Relaxed crystal structures

Ba2NbO3N (Pnma), relaxed in r2SCAN:
{"group": "Pnma", "cell": {"a": 7.81, "b": 6.088, "c": 11.023}, "sites": [["Ba", "4c", 0.6674, 0.25, 0.4138], ["Ba", "4c", 0.9688, 0.25, 0.7066], ["Nb", "4c", 0.2273, 0.25, 0.4276], ["N", "4c", 1.0015, 0.25, 0.3829], ["O", "4c", 0.2631, 0.25, 0.5985], ["O", "8d", 0.3351, -0.0099, 0.3724]]}

Ba3ZrNb2O9 (P-3m1), relaxed in r2SCAN:
{"group": "P-3m1", "cell": {"a": 5.849, "c": 7.158}, "sites": [["Ba", "1a", 0, 0, 0], ["Ba", "2d", "1/3", "2/3", 0.3339], ["Zr", "1b", 0, 0, 0.5], ["Nb", "2d", "1/3", "2/3", 0.8378], ["O", "3e", 0.5, 0, 0], ["O", "6i", 0.1695, 0.8305, 0.6713]]}

Ba3ZrNb2O9 (P63/mmc), relaxed in r2SCAN:
{"group": "P6_3/mmc", "cell": {"a": 5.972, "c": 14.185}, "sites": [["Ba", "2b", 0, 0, 0.25], ["Ba", "4f", "1/3", "2/3", 0.0978], ["Zr", "2a", 0, 0, 0], ["Nb", "4f", "1/3", "2/3", 0.8385], ["O", "6h", 0.5061, 0.0122, 0.25], ["O", "12k", 0.833, 0.666, 0.0845]]}
